Relaxed structures: Pn-3m Cu2O(111) on Pna21 ZnSiN2(100)

2 cells of Cu2O(111) on 2 of ZnSiN2(100), with [10-1] along [010]; the film is strained by +4.1% and −3.4% in the plane and −0.8% along its normal. The learned potential PET-MAD placed the film on the substrate, for up to three pairs of terminations. DFT then relaxed up to 6 Å on each side of the interface, with the rest of the substrate held and the rest of the film rigid, and the same atoms of each slab alone.

The interface (72 Cu, 56 N, 36 O, 28 Si and 28 Zn atoms), relaxed in r2SCAN+rVV10:
220
Lattice="0 6.2443 0 -10.0373 0 0 0 0 51.84" pbc="T T F"
N -9.549 5.348 6.621
N -4.53 5.348 6.621
N -9.266 2.506 6.93
N -4.248 2.506 6.93
Zn -7.686 5.465 6.856
Zn -2.667 5.465 6.856
Si -7.652 2.41 7.18
Si -2.633 2.41 7.18
Zn -5.02 0.754 7.449
Zn -0.002 0.754 7.449
N -6.741 3.793 7.398
N -1.723 3.793 7.398
Si -10 3.984 7.473
Si -4.982 3.984 7.473
N -7.02 0.945 7.74
N -2.002 0.945 7.74
N -9.576 4.049 9.224
N -4.557 4.049 9.224
Si -7.542 0.767 9.441
Si -2.523 0.767 9.441
Zn -7.548 3.928 9.424
Zn -2.53 3.928 9.424
N -9.261 0.621 9.506
N -4.242 0.621 9.506
N -6.748 5.623 10.078
N -1.73 5.623 10.078
Zn -10.026 2.342 10.203
Zn -5.007 2.342 10.203
Si -10.021 5.458 10.152
Si -5.003 5.458 10.152
N -7.044 2.179 10.339
N -2.026 2.179 10.339
N -9.561 5.296 11.833
N -4.543 5.296 11.833
Si -7.531 2.341 12.017
Si -2.513 2.341 12.017
Zn -7.528 5.467 11.96
Zn -2.509 5.467 11.96
N -9.267 2.505 12.105
N -4.248 2.505 12.105
N -6.757 3.739 12.688
N -1.739 3.739 12.688
Zn -5.018 0.777 12.833
Zn 0 0.777 12.833
Si -5.022 3.903 12.777
Si -0.003 3.903 12.777
N -7.052 0.948 12.96
N -2.033 0.948 12.96
N -9.561 4.071 14.448
N -4.543 4.071 14.448
Si -7.531 0.781 14.631
Si -2.513 0.781 14.631
Zn -7.528 3.899 14.575
Zn -2.509 3.899 14.575
N -9.267 0.617 14.72
N -4.248 0.617 14.72
N -6.757 5.627 15.302
N -1.739 5.627 15.302
Zn -5.018 2.345 15.448
Zn 0 2.345 15.448
Si -5.022 5.463 15.391
Si -0.003 5.463 15.391
N -7.052 2.174 15.575
N -2.033 2.174 15.575
N -9.561 5.296 17.062
N -4.543 5.296 17.062
Si -7.531 2.341 17.246
Si -2.513 2.341 17.246
Zn -7.528 5.467 17.189
Zn -2.509 5.467 17.189
N -9.267 2.505 17.334
N -4.248 2.505 17.334
N -6.757 3.739 17.917
N -1.739 3.739 17.917
Si -5.022 3.903 18.006
Si -0.003 3.903 18.006
Zn -5.018 0.777 18.062
Zn 0 0.777 18.062
N -7.052 0.948 18.189
N -2.033 0.948 18.189
N -9.559 4.069 19.675
N -4.537 4.066 19.674
Zn -7.527 3.917 19.807
Zn -2.506 3.894 19.81
N -4.247 0.618 19.945
Si -7.521 0.799 19.876
Si -2.508 0.779 19.862
N -9.263 0.631 19.951
N -6.757 5.631 20.532
N -1.738 5.62 20.524
Zn -5.036 2.34 20.639
Si -5.028 5.463 20.598
Si -0.008 5.471 20.59
Zn -10.034 2.342 20.662
N -7.069 2.218 20.812
N -2.023 2.175 20.798
N -9.541 5.297 22.259
N -4.53 5.275 22.268
Si -7.492 2.295 22.54
Si -2.505 2.294 22.49
N -4.247 2.471 22.526
Zn -7.515 5.473 22.5
Zn -2.51 5.459 22.46
N -9.247 2.499 22.631
N -1.745 3.728 23.122
Si -0.066 3.903 23.078
Zn -5.075 0.765 23.181
Zn -0.065 0.762 23.241
Si -5.003 3.874 23.152
N -6.736 3.73 23.252
N -6.991 0.902 23.353
N -2.054 0.899 23.383
O -4.361 4.04 24.707
O -9.316 0.25 25.005
Cu -7.246 3.736 25.12
Cu -2.457 0.81 25.201
Cu -2.548 3.644 25.243
Cu -7.511 0.676 25.35
Cu -9.922 4.862 25.453
Cu -4.824 2.419 25.627
Cu -4.922 5.576 25.585
Cu -10.006 1.789 25.748
O -5.747 0.883 26.049
O -0.822 3.407 25.991
O -7.558 3.688 26.979
O -2.535 0.614 27.084
Cu -8.269 2.091 27.668
Cu -3.282 2.198 27.724
Cu -5.854 3.764 27.706
Cu -8.296 5.236 27.694
Cu -3.313 5.312 27.729
Cu -0.831 0.529 27.816
Cu -5.829 0.7 27.842
Cu -0.822 3.613 27.799
O -4.108 3.754 28.341
O -9.09 0.538 28.352
O -0.882 3.713 29.619
O -5.905 0.584 29.651
Cu -9.185 0.587 30.177
Cu -4.167 0.588 30.177
Cu -6.677 2.148 30.179
Cu -1.658 2.148 30.176
Cu -9.185 3.71 30.177
Cu -4.167 3.709 30.177
Cu -6.676 5.27 30.176
Cu -1.658 5.27 30.179
O -2.434 0.587 30.77
O -7.453 3.709 30.77
O -9.246 0.588 32.013
O -4.227 3.71 32.013
Cu -7.512 0.588 32.605
Cu -2.494 0.587 32.606
Cu -10.023 2.148 32.607
Cu -5.003 2.148 32.605
Cu -7.512 3.709 32.606
Cu -2.494 3.71 32.605
Cu -10.022 5.27 32.605
Cu -5.004 5.27 32.607
O -5.78 0.587 33.199
O -0.761 3.709 33.199
O -2.554 0.588 34.441
O -7.573 3.71 34.441
Cu -5.84 0.587 35.034
Cu -0.821 0.588 35.034
Cu -8.349 2.148 35.033
Cu -3.331 2.148 35.035
Cu -5.839 3.71 35.034
Cu -0.821 3.709 35.034
Cu -8.35 5.27 35.035
Cu -3.331 5.27 35.033
O -9.126 0.587 35.627
O -4.107 3.709 35.627
O -5.9 0.588 36.87
O -0.882 3.71 36.87
Cu -9.185 0.587 37.462
Cu -4.167 0.588 37.462
Cu -6.677 2.148 37.464
Cu -1.658 2.148 37.461
Cu -9.185 3.71 37.462
Cu -4.167 3.709 37.462
Cu -6.676 5.27 37.461
Cu -1.658 5.27 37.464
O -2.434 0.587 38.055
O -7.453 3.709 38.055
O -9.246 0.588 39.298
O -4.227 3.71 39.298
Cu -7.512 0.588 39.89
Cu -2.494 0.587 39.891
Cu -10.023 2.148 39.892
Cu -5.003 2.148 39.89
Cu -7.512 3.709 39.891
Cu -2.494 3.71 39.89
Cu -10.022 5.27 39.89
Cu -5.004 5.27 39.892
O -5.78 0.587 40.483
O -0.761 3.709 40.483
O -2.592 0.581 41.697
O -7.61 3.704 41.697
Cu -3.349 2.209 42.119
Cu -8.368 5.331 42.119
Cu -0.842 0.602 42.242
Cu -5.861 3.724 42.242
Cu -5.933 0.367 42.315
Cu -8.399 2.152 42.297
Cu -0.915 3.489 42.315
Cu -3.38 5.274 42.297
O -9.161 0.591 42.858
O -4.143 3.713 42.858
O -6.114 0.162 44.153
O -1.096 3.284 44.153
Cu -4.448 2.57 44.358
Cu -9.466 5.692 44.358
Cu -4.331 0.183 44.645
Cu -1.968 1.717 44.616
Cu -6.825 1.822 44.58
Cu -9.35 3.305 44.645
Cu -6.987 4.839 44.616
Cu -1.807 4.944 44.58
O -2.631 0.158 45.255
O -7.649 3.28 45.255

The strained slab of Pn-3m Cu2O(111) alone (72 Cu and 36 O atoms), relaxed in r2SCAN+rVV10:
108
Lattice="0 6.2443 0 -10.0373 0 0 0 0 33.6" pbc="T T F"
O -8.989 0.231 6.584
O -3.972 4.125 6.574
Cu -7.325 0.553 7.212
Cu -9.875 1.677 7.244
Cu -4.851 2.678 7.24
Cu -2.31 3.802 7.206
Cu -9.758 4.952 7.179
Cu -4.732 5.651 7.174
Cu -6.79 4.431 7.487
Cu -1.788 6.173 7.476
O -5.575 1.002 7.621
O -0.563 3.353 7.62
O -2.549 0.815 8.977
O -7.57 3.52 8.964
Cu -5.726 0.808 9.475
Cu -8.298 1.942 9.517
Cu -3.281 2.392 9.522
Cu -0.71 3.531 9.474
Cu -8.366 5.048 9.619
Cu -3.348 5.527 9.622
Cu -0.842 0.674 9.683
Cu -5.867 3.654 9.684
O -9.111 0.411 10.128
O -4.098 3.922 10.128
O -5.891 0.597 11.312
O -0.873 3.727 11.313
Cu -9.176 0.6 11.936
Cu -4.158 0.601 11.935
Cu -6.668 2.161 11.937
Cu -1.649 2.161 11.934
Cu -9.176 3.723 11.935
Cu -4.158 3.723 11.936
Cu -6.668 5.284 11.934
Cu -1.65 5.283 11.937
O -2.425 0.6 12.528
O -7.444 3.722 12.528
O -9.237 0.601 13.771
O -4.219 3.723 13.771
Cu -7.503 0.601 14.364
Cu -2.485 0.6 14.364
Cu -10.014 2.161 14.365
Cu -4.995 2.161 14.363
Cu -7.504 3.723 14.364
Cu -2.485 3.723 14.364
Cu -10.013 5.284 14.363
Cu -4.995 5.283 14.365
O -5.771 0.6 14.957
O -0.752 3.722 14.957
O -2.546 0.601 16.199
O -7.564 3.723 16.199
Cu -5.831 0.6 16.792
Cu -0.812 0.601 16.792
Cu -8.341 2.161 16.791
Cu -3.322 2.161 16.794
Cu -5.831 3.723 16.792
Cu -0.812 3.723 16.792
Cu -8.341 5.283 16.794
Cu -3.322 5.284 16.791
O -9.117 0.6 17.385
O -4.098 3.722 17.385
O -5.891 0.601 18.628
O -0.873 3.723 18.628
Cu -9.176 0.6 19.221
Cu -4.158 0.601 19.22
Cu -6.668 2.161 19.222
Cu -1.649 2.161 19.219
Cu -9.176 3.723 19.22
Cu -4.158 3.723 19.221
Cu -6.668 5.284 19.219
Cu -1.65 5.283 19.222
O -2.425 0.6 19.813
O -7.444 3.722 19.813
O -9.237 0.601 21.056
O -4.219 3.723 21.056
Cu -7.503 0.601 21.648
Cu -2.485 0.6 21.649
Cu -4.995 2.161 21.648
Cu -7.504 3.723 21.649
Cu -2.485 3.723 21.648
Cu -10.013 5.284 21.648
Cu -10.014 2.161 21.65
Cu -4.995 5.283 21.65
O -5.771 0.6 22.242
O -0.752 3.722 22.242
O -2.583 0.595 23.455
O -7.602 3.717 23.455
Cu -3.34 2.222 23.877
Cu -8.359 5.344 23.877
Cu -0.834 0.615 24
Cu -5.852 3.738 24
Cu -5.925 0.38 24.073
Cu -8.39 2.165 24.055
Cu -0.906 3.502 24.073
Cu -3.371 5.287 24.055
O -9.153 0.604 24.616
O -4.134 3.727 24.616
O -6.106 0.175 25.912
O -1.087 3.298 25.912
Cu -4.439 2.583 26.116
Cu -9.457 5.705 26.116
Cu -6.816 1.835 26.338
Cu -1.798 4.958 26.338
Cu -4.322 0.196 26.403
Cu -1.959 1.73 26.374
Cu -9.341 3.318 26.403
Cu -6.978 4.852 26.374
O -2.622 0.171 27.013
O -7.641 3.294 27.013
